Relaxed structures from a DFT study of an O vacancy near the interface of SiO2 on Si(001) (model 2)

They can include metastable forms and reference structures, such as a clean host or a free molecule. Learned potentials proposed many of the starting structures, and made any amorphous part.

A periodic cell (H12O167Si334, charge +2), relaxed in HSE06:
513
Lattice="12.1738 12.1738 0 -12.1738 12.1738 0 0.0833 -0.0539 29.9199" pbc="T T T"
H -0.109 8.147 0.062
H -0.063 20.324 0.081
Si -3.178 6.937 0.218
Si -3.112 19.156 0.292
Si -5.155 10.714 0.58
Si 7.041 10.772 0.608
Si 4.169 5.235 0.667
O 7.838 7.946 0.733
Si 4.111 17.421 0.687
O -4.388 7.869 0.765
O -3.554 5.515 0.888
Si -11.232 12.589 0.867
Si 0.922 12.558 0.888
Si -2.14 15.154 1.037
O -3.565 17.76 0.962
Si -2.096 3.017 1.143
O 3.934 6.781 1.074
Si -1.062 7.728 1.101
Si 0.019 16.214 1.13
O 3.904 18.974 1.079
Si -1.005 19.927 1.144
O -10.128 11.423 1.176
O 2.046 11.406 1.162
H -8.678 13.395 1.196
H 3.511 13.389 1.175
Si 4.896 13.923 1.243
Si 0.044 4.092 1.262
Si -1.272 11.61 1.309
Si 10.925 11.652 1.309
Si -7.286 13.907 1.254
O 3.005 9.083 1.886
O 2.986 21.266 1.906
Si -4.883 8.828 2.01
Si 7.32 8.866 2.005
Si -3.436 4.597 2.245
Si -6.028 12.211 2.236
Si -3.422 16.742 2.236
Si 1.144 2.335 2.342
Si 6.141 12.241 2.255
Si 1.126 14.505 2.309
Si 3.565 7.638 2.417
Si -7.407 15.921 2.378
Si 4.731 15.925 2.383
Si -0.097 18.187 2.425
Si 3.548 19.82 2.431
Si -0.128 6.071 2.482
Si -1.19 9.618 2.498
Si 2.522 10.538 2.465
Si -9.655 10.556 2.478
Si -2.266 13.322 2.476
Si 9.933 13.328 2.525
Si -1.164 21.833 2.503
Si 5.593 8.006 3.535
Si -5.415 16.431 3.547
Si 6.738 16.447 3.542
Si -6.6 8.002 3.552
Si -7.817 11.488 3.638
Si 4.351 11.486 3.634
Si -4.246 12.832 3.648
Si 2.978 3.009 3.695
Si 1.804 6.676 3.701
Si -3.149 9.183 3.658
Si 9.05 9.191 3.655
Si 7.937 12.838 3.664
Si 2.954 15.172 3.692
Si 1.798 18.826 3.695
Si -1.906 5.469 3.837
Si 0.64 10.201 3.835
Si -1.87 17.602 3.809
Si -0.518 1.819 3.912
Si -0.543 13.99 3.873
Si 0.65 22.396 3.857
Si -6.041 6.118 4.912
Si -6.027 18.292 4.9
Si -7.238 9.716 5.049
Si 4.944 9.713 5.04
Si -3.68 10.997 5.036
Si 8.504 10.997 5.041
Si -8.485 13.338 4.987
Si 3.675 13.33 4.983
Si -4.858 14.645 5.006
Si 7.312 14.658 5.005
Si -2.511 19.504 5.037
Si 2.399 4.841 5.054
Si -2.534 7.35 5.069
Si 0.048 12.1 5.117
Si 2.395 17.004 5.059
Si -1.203 3.666 5.174
Si 1.235 8.418 5.178
Si -1.195 15.82 5.173
Si 1.227 20.583 5.169
Si 0.058 24.28 5.152
Si 4.303 5.476 6.308
Si 4.295 17.645 6.316
Si -4.316 6.695 6.42
Si -0.663 7.882 6.441
Si -9.073 9.083 6.416
Si 3.111 9.089 6.414
Si -5.465 10.359 6.423
Si 6.715 10.357 6.418
Si -1.83 11.537 6.408
Si 10.346 11.539 6.422
Si -10.269 12.739 6.43
Si 1.89 12.732 6.416
Si -6.679 13.999 6.361
Si 5.489 14.001 6.353
Si -3.056 15.203 6.437
Si 9.115 15.209 6.439
Si -4.297 18.867 6.401
Si -0.663 20.051 6.438
Si 0.625 4.274 6.491
Si 0.625 16.439 6.495
Si 3.694 7.265 7.746
Si -6.074 12.185 7.749
Si 6.106 12.186 7.742
Si -7.285 15.832 7.718
Si 4.888 15.828 7.72
Si 1.258 2.401 7.775
Si -3.667 4.87 7.777
Si -0.021 6.088 7.824
Si -4.889 8.524 7.777
Si 7.3 8.523 7.765
Si -1.227 9.724 7.782
Si -9.689 10.916 7.78
Si 2.487 10.917 7.773
Si -2.427 13.363 7.766
Si 9.748 13.369 7.77
Si 1.257 14.566 7.772
Si -3.664 17.043 7.77
Si -0.023 18.258 7.824
Si 3.686 19.436 7.751
Si -1.225 21.896 7.785
Si -0.58 1.779 9.122
Si 3.076 3.037 9.117
Si 1.848 6.71 9.119
Si -6.704 7.908 9.136
Si 5.483 7.911 9.124
Si -3.055 9.108 9.126
Si 9.121 9.119 9.129
Si 0.631 10.326 9.111
Si -7.879 11.569 9.123
Si 4.301 11.569 9.113
Si -4.246 12.753 9.112
Si 7.931 12.757 9.114
Si -0.582 13.95 9.116
Si 3.074 15.208 9.112
Si -5.479 16.42 9.124
Si 6.692 16.418 9.129
Si 1.84 18.888 9.125
Si 0.627 22.508 9.121
Si -1.844 5.457 9.159
Si -1.846 17.634 9.158
Si -1.217 3.598 10.465
Si 2.454 4.873 10.454
Si -6.068 6.092 10.479
Si 6.112 6.097 10.47
Si -2.435 7.307 10.496
Si 1.24 8.528 10.499
Si -7.303 9.75 10.483
Si 4.889 9.752 10.477
Si -3.644 10.935 10.481
Si 8.542 10.948 10.493
Si 0.03 12.128 10.497
Si -8.504 13.376 10.492
Si 3.683 13.375 10.479
Si -4.879 14.559 10.461
Si 7.303 14.563 10.465
Si -1.221 15.77 10.459
Si 2.45 17.046 10.451
Si -2.434 19.493 10.492
Si 1.233 20.711 10.509
Si 0.028 24.312 10.516
Si 0.617 4.245 11.783
Si 4.288 5.479 11.808
Si -0.608 7.924 11.85
Si 3.064 9.179 11.848
Si -5.478 10.352 11.825
Si 6.708 10.369 11.835
Si -1.801 11.488 11.845
Si 1.873 12.738 11.848
Si -3.049 15.127 11.803
Si 9.131 15.138 11.812
Si 0.609 16.427 11.776
Si 4.277 17.656 11.814
Si -4.252 18.903 11.844
Si -4.253 6.715 11.854
Si -9.124 9.193 11.865
Si 10.374 11.514 11.879
Si -10.309 12.745 11.882
Si -6.683 13.96 11.861
Si 5.497 13.967 11.854
Si -0.62 20.122 11.857
Si 1.265 2.452 13.147
Si -3.656 4.815 13.102
Si -0.03 6.054 13.13
Si 3.705 7.331 13.13
Si 1.266 14.613 13.105
Si -3.662 16.995 13.074
Si -0.044 18.245 13.119
Si 3.686 19.514 13.132
Si -4.829 8.586 13.203
Si 7.37 8.602 13.207
Si -6.147 12.106 13.239
Si 6.05 12.134 13.248
Si -2.454 13.289 13.179
Si 9.732 13.328 13.216
Si -7.258 15.832 13.166
Si 4.918 15.831 13.161
Si -1.185 9.711 13.297
Si 2.45 10.942 13.309
Si -1.18 21.91 13.329
Si -9.742 10.949 13.35
Si 1.829 6.716 14.374
Si -0.556 13.946 14.396
Si -1.896 17.594 14.445
Si 1.798 18.93 14.368
Si -0.556 1.819 14.465
Si 3.106 3.048 14.504
Si -1.877 5.412 14.472
Si -6.663 7.956 14.504
Si 5.538 7.956 14.493
Si -4.298 12.647 14.547
Si 3.091 15.214 14.469
Si -5.416 16.43 14.511
Si 6.745 16.44 14.528
Si 7.88 12.719 14.583
Si -3.034 9.138 14.665
Si 9.144 9.175 14.698
Si 0.624 10.335 14.712
Si -7.905 11.499 14.747
Si 4.273 11.512 14.714
Si 0.609 22.538 14.783
Si 2.562 17.166 15.646
Si 2.578 4.98 15.724
Si -1.185 15.745 15.718
Si -1.168 3.613 15.82
Si -5.82 6.205 15.807
Si -2.767 7.102 15.847
Si -4.757 14.571 15.786
Si -5.782 18.376 15.796
Si -2.755 19.289 15.85
Si 1.154 8.342 15.922
Si 3.669 13.461 15.934
Si 7.397 14.623 15.863
Si 0.009 0.182 16.033
Si 0.014 12.294 15.953
Si -8.485 13.467 15.961
Si 1.146 20.527 15.98
Si -7.338 9.562 16.105
Si 4.876 9.589 16.07
Si -3.694 10.937 16.107
Si 8.514 11.025 16.128
O -4.3 6.655 16.413
O -4.285 18.834 16.428
Si 0.627 16.644 16.866
Si 0.646 4.522 17.003
Si 4.281 6.069 17.038
Si 4.212 18.22 17.015
Si -0.692 7.31 17.113
Si -2.035 12.355 17.149
Si -2.787 14.657 17.065
Si -0.691 19.435 17.126
Si 3.203 8.263 17.207
Si 10.118 12.489 17.227
Si -6.557 14.124 17.171
Si 5.539 14.187 17.194
Si 9.346 14.8 17.195
Si 1.797 13.083 17.312
Si 3.186 20.393 17.291
Si -10.345 13.153 17.372
Si -5.446 9.942 17.51
Si 6.739 10.077 17.498
O -0.052 17.99 17.531
O -0.029 5.898 17.616
O 5.252 15.549 18.029
O -6.748 15.482 18.09
H 2.164 11.967 18.22
H -9.975 12.034 18.273
O -6.125 13.007 18.259
O 5.942 13.098 18.322
Si 1.431 15.18 18.445
O -0.878 8.139 18.493
Si 1.552 3.077 18.58
O -3.058 15.331 18.557
O -0.868 20.115 18.587
O -3.084 3.366 18.663
Si 4.395 4.382 18.671
Si 4.21 16.594 18.688
O 2.916 8.617 18.792
O 2.945 20.672 18.904
Si -6.136 11.583 19.009
Si 5.989 11.668 19.041
O 2.834 15.791 19.033
O 3.02 3.668 19.116
O 10.029 10.164 19.058
O -2.329 10.164 19.235
Si -4.937 8.375 19.308
Si 7.272 8.558 19.286
Si -1.67 11.634 19.332
O 6.158 7.318 19.361
O -3.387 7.823 19.353
Si 10.529 11.672 19.361
O -3.387 20.121 19.441
O -5.977 7.121 19.47
Si -1.993 8.626 19.53
Si -1.925 20.828 19.541
O -7.609 11.384 19.663
O 4.52 11.372 19.674
O 0.352 15.139 19.669
O -0.111 11.637 19.831
O -0.079 23.921 19.829
O 0.628 3.03 19.905
Si -3.348 15.313 20.129
O 4.824 17.11 20.093
O -5.063 11.653 20.231
O -6.938 17.063 20.151
O 7.05 11.732 20.267
Si 8.926 15.388 20.271
Si 2.791 8.366 20.37
Si 5.328 6.599 20.522
H -5.132 9.185 20.532
H 7 9.293 20.541
O -2.488 12.357 20.535
Si 2.909 20.5 20.513
O 9.653 12.181 20.628
O -4.33 14.127 20.605
O 7.949 14.15 20.593
O -4.233 16.632 20.563
Si 5.344 18.536 20.639
O 3.882 7.194 20.789
O 1.317 7.927 20.807
O -9.816 12.215 20.831
O 2.292 12.202 20.833
O -1.793 2.912 20.898
O -1.959 15.236 20.943
O -3.91 4.487 21.031
O -1.314 8.569 20.985
Si 3.602 11.249 20.989
Si -8.502 11.269 20.999
Si -4.017 12.586 21.008
Si 8.15 12.617 21.044
O 4.037 19.434 21.005
O 1.415 20.097 21.009
O -1.224 20.895 20.988
Si -0.364 14.981 21.088
Si -0.231 2.784 21.241
O -8.937 9.738 21.208
O 3.165 9.704 21.165
Si -11.403 12.129 21.163
Si 0.701 12.132 21.152
Si -5.605 16.797 21.363
Si -0.04 7.884 21.692
O 0.078 13.538 21.659
O 0.193 1.326 21.78
O 6.273 6.173 21.787
O -0.432 6.335 21.842
Si -0.015 20.156 21.763
O -5.87 6.016 21.905
O -0.553 18.63 21.878
O 0.098 16.072 22.181
O 0.562 11.075 22.338
O 4.464 11.597 22.298
O -7.617 11.698 22.276
Si 7.335 17.003 22.328
O 0.628 23.154 22.261
O 0.101 3.831 22.406
H -4.133 12.374 22.451
H 7.986 12.445 22.488
O -5.824 15.713 22.498
O 6.55 15.67 22.831
Si -0.269 17.448 22.896
Si -0.158 5.286 23.024
O 0.151 8.645 23.115
O 0.072 20.867 23.225
O -3.941 5.313 23.593
Si 0.039 10.196 23.564
Si 0.057 22.458 23.581
O -6.977 13.709 23.734
O 5.022 13.679 23.686
O 1.174 5.784 23.77
O -1.493 10.639 23.846
Si 4.605 12.137 23.8
Si -7.467 12.171 23.804
O 1.007 17.872 23.793
O 10.746 10.866 23.851
Si -5.955 14.915 23.937
O -1.509 17.317 23.956
O -1.366 5.351 24.075
Si 6.005 14.871 24.124
O -8.894 11.984 24.538
O 3.156 12.011 24.536
O -4.51 14.402 24.494
Si -2.778 4.865 24.639
O -6.334 11.378 24.621
O 5.681 11.318 24.661
O -2.697 3.252 24.754
O 8.214 10.718 24.764
O 1.034 22.761 24.836
O 5.606 6.388 24.876
O -3.968 10.336 24.877
O 0.994 10.476 24.852
O -6.071 8.805 24.976
O 6.496 8.845 24.965
O 7.216 14.204 24.98
O 5.083 15.881 24.989
O -6.594 15.961 24.957
O 5.15 18.514 24.954
O 3.279 5.184 25.058
Si -2.491 10.924 25.082
Si 9.716 11.207 25.051
Si 1.693 5.387 25.232
O -2.663 12.541 25.237
O 9.579 12.817 25.227
O -2.071 15.095 25.22
Si 1.321 17.735 25.334
Si -5.492 10.251 25.396
Si 6.773 10.381 25.378
H 2.296 13.87 25.418
Si -1.639 16.618 25.388
Si 4.813 5.104 25.457
Si -9.749 11.044 25.534
Si 2.34 11.045 25.549
Si -3.269 14.012 25.479
Si 8.761 14.191 25.501
O 1.902 14.743 25.506
O 2.819 17.262 25.483
O 0.999 3.973 25.639
Si 4.439 17.208 25.6
Si 6.162 7.552 25.848
Si -6.381 7.514 25.883
O -8.886 9.741 25.95
O 0.067 16.475 25.873
O 3.277 9.836 26.049
O -3.008 5.528 26.097
O 1.337 6.598 26.245
O 0.953 19.027 26.172
O -1.811 10.108 26.291
O 10.273 10.306 26.27
O -2.535 17.464 26.411
O -5.014 7.097 26.623
O -9.243 14.651 26.569
O -4.646 19.188 26.558
Si 0.869 15.101 26.671
Si 1.394 2.917 26.806
O 1.95 12.026 26.787
O 0.452 1.58 26.869
O 4.975 7.952 26.882
O -10.045 11.787 26.93
O -7.472 7.865 27.019
O -5.578 10.437 27.017
O 6.707 10.515 27.006
O -3.666 14.207 27.024
O 4.928 5.146 27.063
O 0.039 13.783 27.107
O 8.773 14.457 27.085
H -8.557 14.757 27.232
O 4.713 17.287 27.173
Si -4.002 6.023 27.272
Si 3.815 8.984 27.333
Si -8.53 9.018 27.361
Si -3.743 18.108 27.353
Si 1.169 7.398 27.642
O -0.076 8.475 27.563
O -0.292 20.753 27.613
Si -1.134 22.151 27.64
Si -1.03 9.795 27.654
Si -11.283 12.436 27.731
Si 0.944 19.704 27.665
Si 0.744 12.435 27.784
O -4.723 16.899 27.813
O 7.289 16.932 27.773
O 1.42 15.909 27.924
O -0.193 23.434 27.919
O 2.537 8.22 27.952
O -0.164 11.134 27.964
O 2.298 20.527 27.969
O 5.446 15.04 28.085
O -6.665 15.055 28.094
O 1.181 3.702 28.18
Si -6.29 16.637 28.156
Si 5.762 16.619 28.182
O -6.686 12.422 28.28
O 5.532 12.43 28.295
O -7.81 10.033 28.402
O 4.502 9.996 28.398
Si -6.376 10.819 28.407
Si 5.898 10.845 28.407
O -3.191 6.681 28.513
O -2.882 12.258 28.53
O 9.283 12.381 28.567
Si -3.375 13.796 28.56
Si 8.864 13.942 28.597
O 0.867 18.403 28.65
O -3.024 18.833 28.596
O 0.976 6.269 28.793
O -2.171 9.719 28.818
O 9.918 9.859 28.809
Si -6.336 13.793 29.077
Si 5.856 13.822 29.067
O -10.895 12.938 29.22
O 1.234 12.925 29.233
Si 1.347 16.928 29.213
O -2.365 14.796 29.336
Si 1.355 4.773 29.352
O -4.745 13.87 29.395
O 7.442 13.998 29.355
O -2.312 2.693 29.456
Si -2.784 11.035 29.636
O -6.634 17.281 29.586
O 5.488 17.251 29.633
Si 9.366 11.163 29.668
O 2.93 4.706 29.778
O 2.864 16.943 29.771
